Relaxed surfaces of SrAg8In4 (I4/mmm)

Miller indices refer to the conventional cell with roughly a = 9.6 Å, c = 5.9 Å. A slab's termination, or an adsorbate's site, needn't be the most stable one. Unless it was free, the lattice is the bulk crystal's, which may come from another functional.

A (101) slab (24 Ag, 12 In and 3 Sr atoms), relaxed in r2SCAN with the first 13 atoms held:
39
Lattice="7.4437 0 0 1.1146 7.3597 0 0 0 28.8585" pbc="T T F"
Ag 6.072 5.222 12.654
Ag 2.235 1.922 13
Ag 4.958 0.636 13.727
In 6.886 2.721 13.727
Ag 1.371 4.807 13.727
In 3.722 6.401 13.727
Ag 4.094 3.521 14.455
Ag 0.257 0.221 14.801
Ag 2.979 0.682 16.204
In 5.772 1.763 16.204
Ag 1.121 2.844 16.204
In 2.607 5.443 16.204
Sr 6.329 5.443 16.204
Ag 8.106 6.971 8.176
In 4.405 0.591 8.277
In 1.244 4.267 8.277
Ag 1.697 1.46 8.528
Ag 6.537 2.375 8.965
Ag 3.327 6.108 8.965
Ag 3.828 3.292 9.054
Ag 6.012 5.17 9.689
In 3.642 0.092 11.155
In 0.637 3.587 11.155
Sr 8.468 7.282 11.292
Ag 5.104 2.534 11.499
Ag 3.27 4.667 11.499
Ag 3.86 3.319 17.486
Ag 0.202 0.174 17.869
Ag 6.534 2.992 18.631
Ag 3.936 6.012 18.631
In 4.475 0.876 18.72
In 1.536 4.294 18.72
Ag 1.802 1.549 19.816
Ag 6.649 5.718 19.773
Ag 6.484 1.024 20.702
Ag 1.984 6.258 20.702
Sr 4.19 3.604 21.116
In 7.821 3.559 21.396
In 4.69 7.2 21.396

A (101) slab (48 Ag, 24 In and 6 Sr atoms), relaxed in r2SCAN with the first 30 atoms held:
78
Lattice="7.4437 0 0 -2.2292 14.7195 0 0 0 30.262" pbc="T T F"
Ag 4.958 2.138 12.654
Ag 3.843 9.498 12.654
Ag 1.121 5.438 13
Ag 0.006 12.797 13
In 2.607 0.958 13.727
Ag 0.257 2.553 13.727
In 5.772 4.638 13.727
Ag 3.843 6.724 13.727
In 1.493 8.318 13.727
Ag -0.858 9.913 13.727
In 4.657 11.998 13.727
Ag 2.729 14.083 13.727
Ag 2.979 3.839 14.455
Ag 1.865 11.199 14.455
Ag -0.858 7.139 14.801
Ag -1.972 14.499 14.801
In 1.493 1.917 16.204
Sr 5.215 1.917 16.204
Ag 0.006 4.516 16.204
In 4.657 5.597 16.204
Ag 1.865 6.678 16.204
In 0.378 9.277 16.204
Sr 4.1 9.277 16.204
Ag -1.109 11.876 16.204
In 3.543 12.957 16.204
Ag 0.75 14.037 16.204
Ag 2.729 4.055 17.608
Ag 1.614 11.415 17.608
Ag -1.109 7.355 17.954
Ag -2.223 14.714 17.954
Ag 5.912 7.697 8.197
In 3.297 6.675 8.255
In -0.838 10.415 8.264
In 0.088 2.847 8.381
In 2.483 14.192 8.414
Ag 0.582 5.812 8.688
Ag 2.314 1.185 8.947
Ag 2.706 3.984 9.022
Ag 5.417 4.926 8.957
Ag 1.163 8.544 8.963
Ag 1.825 11.309 8.961
Ag 4.453 12.247 8.96
Ag -0.295 13.117 9.189
Ag 4.909 2.202 9.743
Ag 3.895 9.427 9.676
Sr 7.31 0.13 11.177
In -0.441 3.826 11.151
In 2.542 7.248 11.154
In -1.581 11.109 11.162
In 1.377 14.604 11.167
Sr 6.257 7.424 11.308
Ag 2.154 2.667 11.498
Ag 3.977 4.804 11.5
Ag 1.067 10.061 11.477
Ag 2.916 12.198 11.469
Ag 2.797 1.322 18.646
Ag 4.335 11.762 18.634
In 0.357 2.914 18.714
Ag 5.456 4.389 18.667
In 3.511 6.559 18.72
Ag 1.689 8.66 18.656
In -0.719 10.358 18.73
In 2.3 13.889 18.713
Ag 0.813 5.705 19.016
Ag -0.431 13.167 19.589
Ag 5.455 1.644 19.844
Ag 4.404 9.077 19.822
Ag 4.257 13.679 20.747
Ag 0.888 1.059 20.772
Ag 5.373 6.307 20.807
Ag -0.224 8.479 20.782
Sr 3.011 3.778 21.133
Sr 1.948 11.154 21.125
In 3.538 0.08 21.423
In 5.651 11.222 21.427
In 6.653 3.589 21.487
In 2.656 7.599 21.483
Ag 0.511 5.962 21.823

A (001) slab (32 Ag, 16 In and 4 Sr atoms), relaxed in r2SCAN:
52
Lattice="9.7069 0 0 0 9.7069 0 0 0 26.9215" pbc="T T F"
In 2.35 2.35 7.804
In 7.356 7.356 7.804
Sr 0 0 9.14
Ag 4.863 2.788 9.202
Ag 6.918 4.844 9.202
Ag 2.788 4.863 9.202
Ag 4.844 6.918 9.202
Ag 3.487 0.129 9.511
Ag 0.129 3.487 9.511
Ag 9.578 6.22 9.511
Ag 6.22 9.578 9.511
In 7.365 2.342 10.278
In 2.342 7.365 10.278
In 2.483 2.483 10.767
In 7.223 7.223 10.767
Sr 4.853 4.853 11.96
Ag 7.642 0.03 12.06
Ag 4.838 1.396 12.117
Ag 9.677 2.064 12.06
Ag 1.396 4.838 12.117
Ag 8.311 4.869 12.117
Ag 0.03 7.642 12.06
Ag 4.869 8.311 12.117
Ag 2.064 9.677 12.06
In 7.195 2.511 13.295
In 2.511 7.195 13.295
In 2.342 2.342 13.627
In 7.365 7.365 13.627
Ag 6.249 0.016 14.804
Ag 9.691 3.458 14.804
Ag 0.016 6.249 14.804
Ag 3.458 9.691 14.804
Ag 4.824 2.789 14.862
Ag 2.789 4.824 14.862
Ag 6.918 4.883 14.862
Ag 4.883 6.918 14.862
Sr 0 0 14.962
In 7.337 2.37 16.154
In 2.37 7.337 16.154
In 2.511 2.511 16.643
In 7.196 7.196 16.643
Ag 4.982 1.367 17.41
Ag 8.34 4.724 17.41
Ag 1.367 4.982 17.41
Ag 4.724 8.34 17.41
Ag 2.065 0.01 17.72
Ag 0.01 2.065 17.72
Ag 9.697 7.642 17.72
Ag 7.642 9.697 17.72
Sr 4.853 4.853 17.781
In 7.204 2.503 19.117
In 2.503 7.204 19.117

A (321) slab (40 Ag, 20 In and 5 Sr atoms), relaxed in r2SCAN with the first 19 atoms held:
65
Lattice="7.4437 0 0 1.8708 14.9488 0 0 0 27.595" pbc="T T F"
Ag 6.586 7.699 11.724
Ag 2.235 1.946 12.075
In 5.772 5.115 12.578
In 6.707 12.589 12.578
Ag 1.865 8.284 13.081
Ag 4.958 2.531 13.432
Ag 1.614 11.395 13.635
Ag 2.979 4.999 13.652
Sr 0 0 13.797
In 3.722 0 13.797
In 4.657 7.474 13.797
Ag 6.335 9.95 13.943
Ag 7.7 3.554 13.96
Ag 4.357 12.418 14.163
Ag 7.45 6.665 14.514
In 2.607 2.359 15.017
In 3.543 9.834 15.017
Ag 7.079 13.003 15.52
Ag 2.729 7.25 15.871
Ag 8.81 13.539 8.468
In 2.683 5.491 8.572
In 4.077 12.422 8.609
Ag 6.109 14.529 8.613
In 3.932 2.411 8.77
Ag 3.836 8.28 8.759
Ag 6.472 1.36 8.855
Sr 6.18 5.522 8.968
Ag 1.884 10.663 8.991
Ag 6.334 9.263 9.157
In 1.585 0.419 9.328
Ag 1.289 3.255 9.486
In 1.287 7.839 9.747
Ag 6.679 12.064 9.666
Ag 3.686 4.074 11.016
Ag 1.784 12.836 11.125
Ag 3.658 6.863 11.233
Ag 5.026 0.37 11.251
In 6.875 2.579 11.351
In 7.886 10.153 11.421
Sr 4.112 10.297 11.42
Ag 1.039 5.447 11.515
Ag 4.353 13.812 11.486
Ag 8.254 9.387 15.908
Ag 5.007 1.151 16.082
Sr 5.218 4.637 16.149
In 1.448 4.771 16.172
Ag 4.137 14.797 16.234
Ag 5.591 8.046 16.392
Ag 7.578 2.11 16.511
Ag 5.648 10.847 16.663
In 3.251 12.308 17.075
In 8.563 14.421 17.68
In 8.018 7.139 17.775
Ag 8.139 11.571 17.778
Ag 2.48 2.774 18.096
Ag 5.828 13.35 18.051
Ag 2.919 5.665 18.47
Ag 7.53 4.453 18.643
Sr 3.169 9.192 18.658
Ag 1.835 0.101 18.921
Ag 4.498 1.012 18.916
Ag 5.499 6.567 18.862
In 6.692 9.457 18.943
In 7.173 1.847 19.48
In 4.796 3.789 19.497

A (101) slab (32 Ag, 16 In and 4 Sr atoms), relaxed in RPBE with the first 24 atoms held:
52
Lattice="7.6411 0 0 -2.3232 15.1046 0 0 0 25.6242" pbc="T T F"
Sr 0 0 11.359
In 3.821 0 11.359
Ag 2.278 2.655 11.359
In -0.581 3.776 11.359
Ag 4.202 4.897 11.359
Sr -1.162 7.552 11.359
In 2.659 7.552 11.359
Ag 1.116 10.207 11.359
In -1.742 11.328 11.359
Ag 3.04 12.45 11.359
Ag 5.082 2.196 12.812
Ag 3.92 9.748 12.812
Ag 1.116 5.598 13.156
Ag -0.045 13.15 13.156
In 2.659 0.997 13.915
Ag 0.236 2.626 13.915
In 5.899 4.773 13.915
Ag 3.92 6.92 13.915
In 1.497 8.549 13.915
Ag -0.925 10.178 13.915
In 4.737 12.325 13.915
Ag 2.758 14.472 13.915
Ag 3.04 3.947 14.674
Ag 1.879 11.5 14.674
Ag 6.228 7.755 8.15
In -0.756 10.597 8.332
In 3.534 6.73 8.402
In 2.59 14.421 8.447
In 0.234 2.803 8.486
Ag 0.774 5.806 8.554
Ag 2.966 3.894 8.808
Ag 2.057 11.451 8.766
Ag 2.455 0.969 8.904
Ag 5.758 4.902 8.861
Ag 1.318 8.609 8.877
Ag 4.759 12.524 8.904
Ag 4.162 9.555 9.587
Ag 5.166 2.101 9.701
Ag -0.057 13.191 9.704
Ag -0.889 7.366 15.133
Ag -2.103 14.865 15.122
Ag 0.859 14.219 16.109
Ag 0.137 4.512 16.187
Ag 2.046 6.751 16.2
Ag -1.058 12.046 16.175
Sr 5.362 1.918 16.319
Sr 4.266 9.46 16.302
In 1.517 1.71 16.836
In 5.007 5.783 16.837
In 0.517 9.564 16.753
In 3.59 13.136 16.767
Ag 2.755 4.183 17.491

A (101) slab (32 Ag, 16 In and 4 Sr atoms), relaxed in RPBE with the first 37 atoms held:
52
Lattice="7.6411 0 0 -2.3232 15.1046 0 0 0 25.6242" pbc="T T F"
Ag 6.228 7.755 6.9
In -0.756 10.597 7.082
In 0.234 2.803 7.236
In 3.534 6.73 7.152
In 2.59 14.421 7.197
Ag 0.774 5.806 7.304
Ag 2.057 11.451 7.516
Ag 2.966 3.894 7.558
Ag 5.758 4.902 7.611
Ag 1.318 8.609 7.627
Ag 2.455 0.969 7.654
Ag 4.759 12.524 7.654
Ag 4.162 9.555 8.337
Ag 5.166 2.101 8.451
Ag -0.057 13.191 8.454
Sr 0 0 10.109
In 3.821 0 10.109
Ag 2.278 2.655 10.109
In -0.581 3.776 10.109
Ag 4.202 4.897 10.109
Sr -1.162 7.552 10.109
In 2.659 7.552 10.109
Ag 1.116 10.207 10.109
In -1.742 11.328 10.109
Ag 3.04 12.45 10.109
Ag 5.082 2.196 11.562
Ag 3.92 9.748 11.562
Ag 1.116 5.598 11.906
Ag -0.045 13.15 11.906
In 2.659 0.997 12.665
Ag 0.236 2.626 12.665
In 5.899 4.773 12.665
Ag 3.92 6.92 12.665
In 1.497 8.549 12.665
Ag -0.925 10.178 12.665
In 4.737 12.325 12.665
Ag 2.758 14.472 12.665
Ag 3.104 3.885 13.018
Ag 1.877 11.507 13.42
Ag -0.895 7.381 13.87
Ag -2.113 14.868 13.855
Ag 0.094 4.537 14.933
Ag -1.068 12.05 14.928
Ag 0.86 14.212 14.854
Sr 5.349 1.926 15.048
Ag 2.018 6.801 14.964
Sr 4.264 9.471 15.054
In 0.517 9.578 15.506
In 3.595 13.142 15.523
In 1.497 1.678 15.584
In 5.011 5.818 15.577
Ag 2.779 4.156 15.918

A (101) slab with H added as an adsorbate (32 Ag, 1 H, 16 In and 4 Sr atoms), relaxed in RPBE with the first 37 atoms held:
53
Lattice="7.6411 0 0 -2.3232 15.1046 0 0 0 25.6242" pbc="T T F"
Ag 6.228 7.755 6.9
In -0.756 10.597 7.082
In 0.234 2.803 7.236
In 3.534 6.73 7.152
In 2.59 14.421 7.197
Ag 0.774 5.806 7.304
Ag 2.057 11.451 7.516
Ag 2.966 3.894 7.558
Ag 5.758 4.902 7.611
Ag 1.318 8.609 7.627
Ag 2.455 0.969 7.654
Ag 4.759 12.524 7.654
Ag 4.162 9.555 8.337
Ag 5.166 2.101 8.451
Ag -0.057 13.191 8.454
Sr 0 0 10.109
In 3.821 0 10.109
Ag 2.278 2.655 10.109
In -0.581 3.776 10.109
Ag 4.202 4.897 10.109
Sr -1.162 7.552 10.109
In 2.659 7.552 10.109
Ag 1.116 10.207 10.109
In -1.742 11.328 10.109
Ag 3.04 12.45 10.109
Ag 5.082 2.196 11.562
Ag 3.92 9.748 11.562
Ag 1.116 5.598 11.906
Ag -0.045 13.15 11.906
In 2.659 0.997 12.665
Ag 0.236 2.626 12.665
In 5.899 4.773 12.665
Ag 3.92 6.92 12.665
In 1.497 8.549 12.665
Ag -0.925 10.178 12.665
In 4.737 12.325 12.665
Ag 2.758 14.472 12.665
Ag 3.113 3.895 13.056
Ag 1.956 11.453 13.194
Ag -0.932 7.429 13.847
Ag -2.079 14.813 13.972
Ag -0.618 12.156 14.696
Ag 0.129 4.624 14.906
Ag 2.059 6.923 15.031
Sr 5.376 2.015 15.085
Sr 4.281 9.665 15.113
Ag 0.769 14.612 15.138
In 3.32 13.394 15.431
In 1.397 1.871 15.541
In 0.511 9.544 15.496
In 5.031 5.907 15.582
Ag 2.807 4.263 15.955
H 3.84 11.836 16.296

A (101) slab with H added as an adsorbate (32 Ag, 1 H, 16 In and 4 Sr atoms), relaxed in RPBE with the first 37 atoms held:
53
Lattice="7.6411 0 0 -2.3232 15.1046 0 0 0 25.6242" pbc="T T F"
Ag 6.228 7.755 6.9
In -0.756 10.597 7.082
In 0.234 2.803 7.236
In 3.534 6.73 7.152
In 2.59 14.421 7.197
Ag 0.774 5.806 7.304
Ag 2.057 11.451 7.516
Ag 2.966 3.894 7.558
Ag 5.758 4.902 7.611
Ag 1.318 8.609 7.627
Ag 2.455 0.969 7.654
Ag 4.759 12.524 7.654
Ag 4.162 9.555 8.337
Ag 5.166 2.101 8.451
Ag -0.057 13.191 8.454
Sr 0 0 10.109
In 3.821 0 10.109
Ag 2.278 2.655 10.109
In -0.581 3.776 10.109
Ag 4.202 4.897 10.109
Sr -1.162 7.552 10.109
In 2.659 7.552 10.109
Ag 1.116 10.207 10.109
In -1.742 11.328 10.109
Ag 3.04 12.45 10.109
Ag 5.082 2.196 11.562
Ag 3.92 9.748 11.562
Ag 1.116 5.598 11.906
Ag -0.045 13.15 11.906
In 2.659 0.997 12.665
Ag 0.236 2.626 12.665
In 5.899 4.773 12.665
Ag 3.92 6.92 12.665
In 1.497 8.549 12.665
Ag -0.925 10.178 12.665
In 4.737 12.325 12.665
Ag 2.758 14.472 12.665
Ag 1.987 11.456 12.902
Ag 3.101 3.875 13.022
Ag -2.161 14.881 13.712
Ag -0.875 7.418 13.861
Ag 0.558 14.079 14.749
Ag 2 6.521 14.755
Ag -0.026 4.458 15.038
Sr 4.201 9.461 15.027
Sr 5.235 1.857 15.085
In 0.584 10.707 15.369
Ag -1.746 12.377 15.394
In 4.96 5.83 15.51
In 3.089 12.986 15.51
In 1.178 1.628 15.668
Ag 2.758 4.068 15.945
H 3.048 2.303 16.417

A (101) slab (32 Ag, 16 In and 4 Sr atoms), relaxed in RPBE with the first 37 atoms held:
52
Lattice="7.6411 0 0 -2.3232 15.1046 0 0 0 25.6242" pbc="T T F"
Ag 6.228 7.755 6.9
In -0.756 10.597 7.082
In 0.234 2.803 7.236
In 3.534 6.73 7.152
In 2.59 14.421 7.197
Ag 0.774 5.806 7.304
Ag 2.057 11.451 7.516
Ag 2.966 3.894 7.558
Ag 5.758 4.902 7.611
Ag 1.318 8.609 7.627
Ag 2.455 0.969 7.654
Ag 4.759 12.524 7.654
Ag 4.162 9.555 8.337
Ag 5.166 2.101 8.451
Ag -0.057 13.191 8.454
Sr 0 0 10.109
In 3.821 0 10.109
Ag 2.278 2.655 10.109
In -0.581 3.776 10.109
Ag 4.202 4.897 10.109
Sr -1.162 7.552 10.109
In 2.659 7.552 10.109
Ag 1.116 10.207 10.109
In -1.742 11.328 10.109
Ag 3.04 12.45 10.109
Ag 5.082 2.196 11.562
Ag 3.92 9.748 11.562
Ag 1.116 5.598 11.906
Ag -0.045 13.15 11.906
In 2.659 0.997 12.665
Ag 0.236 2.626 12.665
In 5.899 4.773 12.665
Ag 3.92 6.92 12.665
In 1.497 8.549 12.665
Ag -0.925 10.178 12.665
In 4.737 12.325 12.665
Ag 2.758 14.472 12.665
Ag 3.108 3.884 13.055
Ag 1.856 11.535 13.568
Ag -0.911 7.391 13.873
Ag -2.116 14.881 13.853
Ag 0.101 4.542 14.931
Ag -1.039 12.067 14.923
Ag 0.884 14.242 14.892
Ag 2.015 6.806 14.981
Sr 5.36 1.934 15.06
Sr 4.263 9.484 15.066
In 0.494 9.544 15.511
In 3.648 13.175 15.538
In 1.508 1.669 15.596
In 5 5.823 15.575
Ag 2.776 4.154 15.948
